Relaxed structures: amorphous W72N23P5

A learned potential made each cell by melting and quenching, and DFT then relaxed it at 0 K.

A cell of the glass, with its volume free (23 N, 5 P and 72 W atoms), relaxed in r2SCAN:
100
Lattice="11.2054 0 0 0 11.2054 0 0 0 11.2054" pbc="T T T"
W 6.264 10.831 0.09
W 4.048 1.509 0.353
N 6.489 1.719 0.427
W 8.566 5.359 0.358
W 10.908 3.561 0.55
W 6.442 3.824 0.668
W 4.187 9.166 0.737
W 8.831 10.529 0.735
N 4.305 3.522 0.811
W 2.243 4.461 0.898
W 0.708 6.673 0.917
W 6.128 6.907 0.891
P 11.146 10.894 0.983
W 1.607 1.425 1.273
W 1.698 9.306 1.273
N 4.758 11.06 1.511
W 7.515 1.125 2.142
N 7.098 5.417 2.096
N 8.796 9.012 2.105
W 3.392 7.045 2.16
N 5.089 8.081 2.335
W 10.129 1.532 2.439
W 6.758 9.174 2.4
W 8.58 7.063 2.59
W 3.666 3.144 2.724
W 8.36 3.794 2.718
W 10.649 4.951 2.686
N 10.61 7.053 2.708
W 3.613 0.422 2.955
P 0.993 2.992 2.962
W 0.899 10.776 3.275
W 1.072 8.024 3.407
W 9.21 10.303 3.628
N 4.872 4.535 3.704
N 6.436 1.233 3.791
W 1.737 5.14 3.947
W 6.478 5.668 4.121
N 2.855 6.819 4.052
N 3.873 1.954 4.402
W 5.85 2.956 4.512
W 6.33 10.622 4.5
N 8.414 6.494 4.563
N 4.287 10.399 4.643
W 8.372 1.635 4.725
W 10.635 3.337 4.876
W 10.453 6.632 4.906
W 7.968 8.349 5.244
W 2.183 2.813 5.286
W 2.384 10.095 5.269
W 10.907 0.741 5.379
N 5.551 6.833 5.432
W 8.065 4.363 5.549
W 3.932 5.394 5.515
W 10.726 9.182 5.556
W 2.077 7.527 5.797
W 4.29 0.89 6.089
N 10.074 4.923 6.081
W 4.734 8.776 6.14
N 7.408 2.573 6.261
N 6.687 9.622 6.26
W 8.496 10.727 6.422
W 0.894 5.124 6.699
P 2.009 0.682 6.815
W 5.711 3.234 7.148
N 7.836 7.221 7.058
W 6.183 5.947 7.345
W 3.1 3.825 7.454
W 9.213 5.898 7.577
N 5.469 1.225 7.684
W 8.933 1.937 7.675
W 0.602 2.361 7.699
N 5.086 7.56 7.734
W 0.37 7.66 7.827
W 2.959 9.718 7.862
W 11.034 10.744 7.881
W 3.253 6.771 8
W 9.008 8.602 8.046
W 5.926 10.454 8.06
W 3.618 1.284 8.699
N 1.101 9.506 8.875
N 7.264 9.061 9.001
W 7.4 4.087 9.165
W 8.405 11.057 9.211
W 10.235 3.845 9.273
W 6.307 1.721 9.536
W 1.372 5.192 9.499
N 8.901 5.416 9.516
W 5.36 8.19 9.63
W 4.273 3.876 9.928
P 4.266 10.413 9.863
W 1.754 2.617 10.016
P 5.899 5.788 9.954
W 10.353 6.768 9.997
W 10.695 1.106 10.144
W 1.985 8.06 10.089
W 10.692 9.375 10.27
W 1.953 10.976 10.295
W 8.026 8.337 10.726
W 3.633 6.303 10.865
W 8.538 2.323 11.08

A cell of the glass, with its volume free (23 N, 5 P and 72 W atoms), relaxed in r2SCAN:
100
Lattice="11.2344 0 0 0 11.2344 0 0 0 11.2344" pbc="T T T"
W 0.689 8.273 0.002
W 8.434 1.868 0.26
P 4.396 3.266 0.282
N 10.003 3.034 0.39
W 3.024 1.172 0.562
P 5.213 11.212 0.575
N 5.052 7.042 0.827
W 5.93 8.906 0.863
W 10.044 6.681 0.99
N 2.524 7.758 1.004
W 2.335 3.663 1.476
W 5.08 5.086 1.543
W 8.102 4.528 1.553
W 2.327 9.754 1.556
W 5.993 1.996 1.77
W 10.901 4.127 1.762
W 7.643 10.558 1.814
W 10.506 9.557 2.022
N 8.041 2.537 2.123
N 6.863 5.936 2.057
W 1.636 6.249 2.125
W 0.856 1.124 2.211
W 8.008 7.606 2.351
W 3.972 7.648 2.609
N 10.682 2.471 2.831
N 10.978 6 2.763
W 4.557 10.747 2.751
N 0.98 10.352 2.87
W 9.299 1.008 3.048
P 5.229 3.403 3.556
W 3.342 4.911 3.72
W 3.475 1.695 3.763
W 6.135 8.759 3.824
W 9.376 5.221 3.933
W 10.651 7.69 3.885
W 7.636 3.142 4
W 1.059 3.368 3.951
W 6.242 5.75 4.115
W 8.676 9.712 4.099
N 1.459 1.377 4.23
W 6.697 0.466 4.291
W 2.179 9.254 4.314
W 0.085 11.009 4.697
N 10.959 4.557 5.054
W 8.265 7.201 5.218
W 3.818 7.485 5.175
N 0.345 8.98 5.195
W 4.289 10.461 5.329
N 5.238 8.748 5.762
W 9.807 3.062 5.879
W 8.937 0.317 5.995
N 10.749 1.2 6.149
P 7.278 2.158 6.139
P 3.936 1.59 6.188
W 1.506 4.734 6.207
W 4.489 4.993 6.22
W 1.371 1.911 6.332
N 2.792 6.206 6.408
W 7.079 9.532 6.436
W 7.617 4.799 6.484
W 1.315 7.666 6.522
W 9.969 8.799 6.451
W 10.321 5.836 6.652
W 6.067 7.131 6.713
W 2.188 10.516 7.24
W 5.563 2.844 7.67
N 2.097 3.466 7.695
W 5.019 0.07 7.775
N 8.954 0.829 8.056
W 8.362 7.207 8.178
W 10.98 0.825 8.277
N 6.711 10.371 8.309
W 8.586 2.741 8.431
N 7.062 4.103 8.404
W 0.192 3.621 8.491
W 8.76 10.176 8.501
W 2.656 1.467 8.613
W 5.752 5.582 8.729
W 11.163 9.372 8.759
W 2.305 8.328 8.866
W 10.959 6.711 9.023
N 3.821 5.474 9.073
W 6.076 8.555 9.128
W 2.921 3.841 9.649
N 4.162 8.204 9.68
N 7.278 1.741 9.826
W 3.984 10.26 9.92
W 5.137 1.651 9.978
N 1.653 6.822 9.972
N 9.094 6.58 10.093
W 9.57 4.547 10.341
W 1.452 10.868 10.295
W 7.036 10.91 10.32
W 6.713 3.74 10.487
W 0.402 2.212 10.758
W 1.003 5.181 10.843
W 3.604 6.425 10.804
W 8.69 8.602 10.886
W 6.842 6.512 11.057
W 9.989 10.92 11.107

A cell of the glass, with its volume free (23 N, 5 P and 72 W atoms), relaxed in r2SCAN:
100
Lattice="11.237 0 0 0 11.237 0 0 0 11.237" pbc="T T T"
N 7.534 0.573 0.029
W 10.545 6.767 0.119
N 8.22 6.897 0.132
W 5.615 10.873 0.056
W 1.375 5.292 0.479
W 0.992 1.19 0.603
W 2.203 8.144 0.731
N 1.356 9.997 0.743
W 7.894 2.437 0.818
N 10.304 8.654 0.808
N 4.351 0.891 0.878
W 3.379 2.596 1.014
W 4.562 6.397 1.079
W 7.235 5.267 1.17
W 6.985 8.031 1.388
W 3.025 10.799 1.516
W 9.884 4.485 1.663
N 2.585 6.451 1.694
W 10.823 10.518 1.685
W 7.709 10.68 1.784
W 5.211 3.741 2.283
N 9.953 6.343 2.309
W 4.817 9.082 2.318
W 0.917 3.259 2.365
W 9.782 1.65 2.467
W 5.385 0.987 2.657
W 9.964 8.297 2.851
W 3.013 4.951 2.997
N 0.792 7.912 3.124
W 7.708 3.544 3.23
W 0.375 5.918 3.548
W 5.672 6.511 3.458
W 0.862 0.68 3.676
W 2.754 7.678 3.653
W 3.174 2.26 4.037
W 8.75 5.982 3.984
W 7.527 8.547 3.958
W 9.285 10.766 4.045
W 3.259 10.618 4.062
P 6.718 10.769 4.08
P 5.788 2.585 4.483
W 10.151 3.391 4.501
W 0.597 9.419 4.531
N 3.456 4.139 4.85
W 8.111 1.648 5.192
W 4.94 8.971 5.176
W 1.528 4.222 5.354
W 6.552 4.577 5.473
W 3.983 6.011 5.533
W 5.202 0.615 5.627
P 1.179 1.948 5.767
P 2.652 9.002 5.889
W 10.4 5.695 6.033
W 6.515 7.093 6.019
W 9.745 8.384 6.017
N 7.724 8.801 6.074
W 10.602 0.303 6.181
N 9.729 2.34 6.197
W 1.362 6.994 6.423
W 2.395 0.138 6.64
W 4.251 3.231 6.562
W 7.564 10.806 6.677
N 0.802 4.91 7.069
N 4.109 1.09 7.216
W 8.261 5.447 7.333
W 6.997 2.828 7.516
W 0.865 9.347 7.626
W 3.906 7.923 7.741
W 2.661 5.233 7.944
W 5.342 5.29 7.875
W 7.61 8.539 8.147
W 9.453 1.888 8.158
W 5.194 10.462 8.279
N 8.459 3.763 8.416
W 9.631 10.266 8.396
N 5.348 3.245 8.483
W 10.213 7.414 8.643
N 5.577 8.549 8.813
W 0.523 0.778 8.914
N 11.208 2.821 8.895
N 8.277 6.67 8.874
W 3.686 1.727 9.032
W 11.227 4.839 8.975
W 7.369 0.398 9.225
W 1.745 7.26 9.532
N 5.359 0.813 9.621
W 2.549 10.253 9.579
N 1.746 5.081 9.772
P 4.177 6.267 9.8
N 2.217 0.975 10.148
W 6.559 7.028 10.087
W 8.693 5.106 10.171
W 0.101 9.458 10.352
N 3.658 3.153 10.456
W 4.443 8.674 10.62
W 5.316 4.253 10.657
N 7.221 3.855 10.83
W 8.688 9.01 10.754
W 9.579 0.499 10.878
W 10.599 2.913 10.856

A cell of the glass, with its volume free (23 N, 5 P and 72 W atoms), relaxed in r2SCAN:
100
Lattice="11.1487 0 0 0 11.1487 0 0 0 11.1487" pbc="T T T"
N 6.189 11.014 0.102
W 2.832 2.949 0.2
N 6.036 3.365 0.253
W 0.622 4.8 0.275
N 0.192 9.318 0.436
W 7.944 0.858 0.465
W 8.884 5.724 0.51
W 5.08 1.552 0.813
W 9.692 3.18 0.768
W 1.177 7.4 0.828
W 3.839 7.595 0.84
W 9.605 8.391 1.113
W 5.274 5.085 1.154
W 6.535 7.505 1.198
N 8.884 10.436 1.298
N 0.715 0.602 1.827
W 5.214 10.138 1.769
N 8.441 2.127 2.02
P 2.855 9.49 1.956
W 2.652 5.223 2.118
N 8.348 7.056 2.115
W 2.772 0.769 2.217
N 9.422 4.785 2.201
W 6.657 2.98 2.349
W 0.863 2.724 2.351
P 3.975 3.024 2.423
W 9.954 0.831 2.507
W 0.428 9.654 2.497
N 6.452 8.91 2.711
W 0.078 5.401 3.127
W 7.536 5.509 3.129
W 8.151 9.977 3.193
W 4.84 6.872 3.402
W 2.093 7.693 3.475
W 9.394 3.37 3.655
N 1.602 4.144 3.706
W 5.325 1.122 3.798
W 9.488 7.833 3.765
W 4.968 4.425 4.17
N 0.263 8.564 4.198
N 3.826 8.431 4.381
W 3.192 10.452 4.425
N 6.755 10.976 4.426
W 2.763 2.394 4.53
P 10.937 1.765 4.566
W 5.739 9.154 4.705
W 8.45 0.874 4.872
W 2.675 5.42 4.999
W 10.682 10.397 4.958
W 7.213 3.416 5.295
W 6.718 6.517 5.397
N 1.496 10.802 5.422
W 9.227 5.528 5.505
W 0.517 4.1 5.633
W 0.262 7.03 5.601
W 8.399 8.79 6.014
N 6.095 1.857 6.052
N 5.841 4.73 6.134
W 3.255 7.827 6.257
W 4.247 1.199 6.451
W 1.075 1.44 6.494
W 6.499 10.836 6.516
W 9.549 2.912 6.687
W 3.036 3.505 7.148
W 1.707 9.873 7.132
W 9.548 0.187 7.179
N 1.187 7.826 7.219
W 4.518 5.686 7.351
W 5.875 8.056 7.494
W 1.773 5.817 7.638
W 7.196 4.909 7.745
W 7.377 1.956 7.752
W 10.511 8.98 7.946
W 4.121 10.034 7.947
W 10.204 5.139 7.951
N 4.367 2.224 8.211
W 8.379 7.206 8.273
W 0.824 3.362 8.626
P 0.316 0.437 8.673
W 7.72 10.025 8.654
W 2.67 1.151 8.853
N 8.757 5.348 9.3
W 3.292 7.876 9.274
W 5.529 0.683 9.367
W 0.361 7.075 9.354
W 9.503 1.752 9.563
W 4.767 3.489 9.694
W 5.622 6.367 9.737
N 7.423 1.821 9.777
W 1.343 9.704 9.952
W 7.564 3.817 10.146
W 2.959 5.43 10.157
W 5.588 9.166 10.218
W 9.846 10.264 10.259
N 10.94 3.063 10.359
P 7.955 8.373 10.374
W 3.396 10.732 10.889
W 0.796 1.308 11.041
N 6.922 5.705 11.142
N 10.594 6.586 11.067

A cell of the glass, with its volume free (23 N, 5 P and 72 W atoms), relaxed in r2SCAN:
100
Lattice="11.2711 0 0 0 11.2711 0 0 0 11.2711" pbc="T T T"
W 0.679 3.517 0.006
N 1.135 1.227 0.236
P 2.131 5.556 0.193
W 6.996 3.103 0.369
W 8.905 5.212 0.469
W 2.574 8.202 0.565
W 6.219 5.926 1.08
W 0.125 6.4 1.193
N 10.441 8.15 1.225
P 6.92 9.888 1.208
W 2.809 1.672 1.318
N 8.111 6.595 1.518
W 9.375 9.797 1.516
W 5.051 8.247 1.624
W 5.958 0.771 1.846
W 8.762 1.569 1.798
W 3.49 10.475 1.841
N 8.421 3.693 1.865
W 4.771 3.383 2.021
W 0.194 1.756 2.116
W 3.489 6.052 2.153
W 0.814 9.159 2.253
W 1.962 3.993 2.553
W 10.251 4.1 2.701
N 5.238 5.208 2.65
W 7.452 8.02 2.711
W 7.112 3.514 3.538
N 0.917 7.719 3.608
W 7.72 10.918 3.604
W 10.514 11.051 3.565
W 2.961 8.198 3.686
W 1.848 11.235 3.787
W 5.159 9.897 3.927
N 5.909 0.558 4.012
W 4.038 1.347 3.988
W 5.623 6.679 3.977
P 9.303 8.937 4.02
N 10.305 5.611 4.121
N 5.104 3.093 4.15
W 1.168 5.833 4.254
W 9.229 1.887 4.504
W 0.862 2.517 4.467
N 6.88 5.114 4.718
W 3.389 3.894 4.897
W 0.533 8.952 5.295
W 9.826 7.007 5.41
W 7.117 8.727 5.54
W 10.277 4.152 5.591
W 6.752 1.506 5.684
N 2.389 5.352 5.854
W 4.483 8.016 6.034
W 3.09 10.337 5.995
W 9.104 10.454 6.009
W 7.731 3.85 6.114
N 5.406 9.85 6.053
W 0.083 0.466 6.16
W 2.415 1.616 6.445
N 8.06 7.069 6.417
W 6.252 6.045 6.569
N 4.963 4.565 6.876
P 2.102 8.081 6.859
W 0.773 5.91 7.024
N 5.524 1.181 7.264
W 8.941 1.67 7.41
N 9.272 3.733 7.464
W 3.541 6.062 7.501
W 6.762 10.707 7.587
W 9.134 5.77 7.657
W 4.088 3.143 7.835
W 10.846 8.165 7.837
N 1.98 2.979 7.966
W 8.197 8.307 8.108
W 11.221 3.47 8.206
W 1.255 10.443 8.272
W 4.055 0.332 8.393
P 11.153 1.111 8.612
W 5.699 7.9 8.627
W 3.408 8.972 8.68
N 5.251 9.912 8.818
W 9.573 10.622 8.782
W 6.471 2.02 8.916
W 2.231 4.643 9.237
N 7.686 10.009 9.296
W 1.637 7.358 9.395
N 9.669 8.543 9.45
N 6.438 3.873 9.616
W 2.105 1.82 9.663
W 6.934 5.714 9.661
N 8.858 5.933 9.784
W 10.883 5.798 9.904
W 9.19 2.207 10.106
N 10.287 3.838 10.145
W 4.551 3.908 10.518
W 4.367 6.632 10.505
W 7.449 0.176 10.629
W 11.088 8.916 10.691
W 4.691 1.303 10.817
W 2.184 10.594 10.8
W 4.999 9.955 10.857
W 10.575 0.326 11.179

A cell of the glass, with its volume free (23 N, 5 P and 72 W atoms), relaxed in r2SCAN:
100
Lattice="11.2746 0 0 0 11.2746 0 0 0 11.2746" pbc="T T T"
P 1.123 9.77 0.157
W 6.793 10.101 0.192
N 3.761 3.297 0.36
W 9.799 10.053 0.492
W 8.12 7.506 0.608
N 4.779 9.706 0.564
N 8.309 0.135 0.697
W 1.661 3.274 0.776
N 11.271 2.079 0.895
N 8.907 3.803 1.091
N 6.155 7.085 1.09
W 4.739 0.429 1.217
W 7.927 2.04 1.218
W 9.785 5.658 1.255
N 2.65 7.699 1.512
N 6.069 1.865 1.619
W 1.598 5.84 1.587
W 4.35 6.706 1.853
N 2.787 0.132 2.012
N 0.086 7.153 1.953
W 3.457 9.497 2.176
W 4.007 4.105 2.349
N 6.594 10.349 2.325
N 10.358 10.631 2.379
N 2.558 2.648 2.458
W 10.508 3.208 2.457
W 6.589 8.331 2.629
W 10.059 8.489 2.612
W 1.031 10.711 2.862
W 8.439 10.979 2.917
W 7.972 4.346 3.062
N 5.818 3.974 3.295
W 1.57 8.078 3.417
W 6.185 1.929 3.628
W 11.044 5.703 3.62
W 3.233 1.196 3.713
W 1.698 3.702 3.889
W 5.829 5.91 3.922
W 8.385 6.835 3.904
P 0.328 1.631 4.007
W 5.37 10.597 3.966
W 9.011 1.908 4.158
W 2.857 5.916 4.33
W 4.187 8.239 4.31
P 8.882 9.331 4.677
W 4.553 3.611 5.216
W 9.29 4.205 5.237
N 10.133 6.742 5.152
W 2.307 10.392 5.254
W 11.117 8.549 5.439
W 7.655 0.018 5.539
W 10.698 0.04 5.535
W 6.759 8.447 5.616
W 4.669 0.895 6.064
W 7.125 5.364 6.106
W 1.882 2.153 6.167
W 0.324 5.645 6.201
W 4.788 6.615 6.223
W 7 2.663 6.274
N 5.941 10.404 6.252
W 2.168 7.714 6.439
N 1.164 0.225 6.648
W 2.786 4.739 6.923
W 9.131 6.814 6.954
W 4.255 9.468 6.952
N 0.889 3.855 7.113
W 9.362 9.802 7.239
P 8.764 1.433 7.487
N 5.894 1.596 7.77
W 10.138 3.925 7.836
W 11.006 1.071 8.025
W 4.075 2.523 8.035
W 2.546 0.219 8.135
W 5.38 4.785 8.059
W 6.673 7.542 8.172
W 11.125 7.761 8.219
W 6.769 10.197 8.207
P 1.79 6.343 8.518
W 4.015 7.111 8.615
W 7.176 3.079 8.937
W 1.396 3.015 8.992
W 2.096 9.039 9.092
W 10.998 10.163 9.405
N 8.789 4.006 9.511
W 9.298 5.939 9.549
W 8.634 8.722 9.574
W 5.704 0.857 9.676
W 8.631 0.45 9.847
W 4.58 9.691 9.818
N 6.044 4.538 9.975
N 7.559 6.884 9.978
W 3.401 4.497 10.109
W 0.574 5.363 10.292
N 7.162 1.868 10.542
W 3.377 1.609 10.608
W 10.292 3.254 10.639
W 5.649 6.283 10.578
W 0.791 0.953 10.725
W 2.721 7.078 10.829
W 10.964 7.747 11.124
